Relaxed crystal structures

Nb3S4 (P63/m), relaxed in r2SCAN+rVV10:
{"group": "P6_3/m", "cell": {"a": 9.6, "c": 3.378}, "sites": [["Nb", "6h", 0.4851, 0.1121, 0.25], ["S", "6h", 0.3446, 0.2868, 0.25], ["S", "2c", "1/3", "2/3", 0.25]]}

Nb3S4 (C2/m), relaxed in r2SCAN+rVV10:
{"group": "I2/m", "cell": {"a": 6.049, "b": 3.354, "c": 12.288, "beta": 92.37}, "sites": [["Nb", "2a", 0, 0, 0], ["Nb", "4i", 0.9408, 0, 0.2585], ["S", "4i", 0.3396, 0, 0.3609], ["S", "4i", 0.341, 0, 0.8927]]}

Nb3S4 (Pnnm), relaxed in r2SCAN+rVV10:
{"group": "Pnnm", "cell": {"a": 12.834, "b": 5.809, "c": 3.286}, "sites": [["Nb", "2a", 0, 0, 0], ["Nb", "4g", 0.251, -0.0095, 0], ["S", "4g", 0.1274, 0.3258, 0], ["S", "4g", 0.3773, 0.3152, 0]]}

Nb3S4 (P63mc), relaxed in r2SCAN+rVV10:
{"group": "P6_3mc", "cell": {"a": 6.786, "c": 6.213}, "sites": [["Nb", "6c", 0.4733, 0.5267, 0], ["S", "2b", "1/3", "2/3", 0.2945], ["S", "6c", 0.8398, 0.1602, 0.2393]]}

Nb4S5 (R3m), relaxed in r2SCAN+rVV10:
{"group": "R3m", "cell": {"a": 3.306, "c": 47.908}, "sites": [["Nb", "3a", 0, 0, 0.0344], ["Nb", "3a", 0, 0, 0.1031], ["Nb", "3a", 0, 0, 0.966], ["Nb", "3a", 0, 0, 0.8972], ["S", "3a", 0, 0, 0.198], ["S", "3a", 0, 0, 0.2646], ["S", "3a", 0, 0, 0.3335], ["S", "3a", 0, 0, 0.4025], ["S", "3a", 0, 0, 0.469]]}

Nb7S9 (R3), relaxed in r2SCAN+rVV10:
{"group": "R3", "cell": {"a": 5.749, "c": 28.917}, "sites": [["Nb", "3a", 0, 0, 0], ["Nb", "3a", 0, 0, 0.1115], ["Nb", "3a", 0, 0, 0.4442], ["Nb", "3a", 0, 0, 0.7771], ["Nb", "3a", 0, 0, 0.2263], ["Nb", "3a", 0, 0, 0.5595], ["Nb", "3a", 0, 0, 0.8921], ["S", "9b", 0.3358, -0.0002, 0.0563], ["S", "9b", 0.3338, 0.0001, 0.1668], ["S", "9b", 0.6668, -0.003, 0.2799]]}

Nb3S4 (R-3), relaxed in r2SCAN+rVV10:
{"group": "R-3", "cell": {"a": 9.449, "c": 11.523}, "sites": [["Nb", "18f", 0.0122, 0.1786, 0.3838], ["S", "18f", 0.3104, 0.291, 0.4266], ["S", "6c", 0, 0, 0.2214]]}

Mo3S4 (R-3), relaxed in r2SCAN+rVV10:
{"group": "R-3", "cell": {"a": 9.189, "c": 10.894}, "sites": [["Mo", "18f", 0.0145, 0.1754, 0.3892], ["S", "18f", 0.3169, 0.2883, 0.4193], ["S", "6c", 0, 0, 0.2186]]}

Nb4S5 (Cmc21), relaxed in r2SCAN+rVV10:
{"group": "Cmc2_1", "cell": {"a": 3.388, "b": 29.252, "c": 6.232}, "sites": [["Nb", "4a", 0, 0.013, 0], ["Nb", "4a", 0, 0.3861, 0.025], ["Nb", "4a", 0, 0.5926, 0.0245], ["Nb", "4a", 0, 0.8038, -0.0068], ["S", "4a", 0, 0.0671, 0.3023], ["S", "4a", 0, 0.2628, 0.207], ["S", "4a", 0, 0.4647, 0.2282], ["S", "4a", 0, 0.6679, 0.2275], ["S", "4a", 0, 0.8624, 0.2898]]}
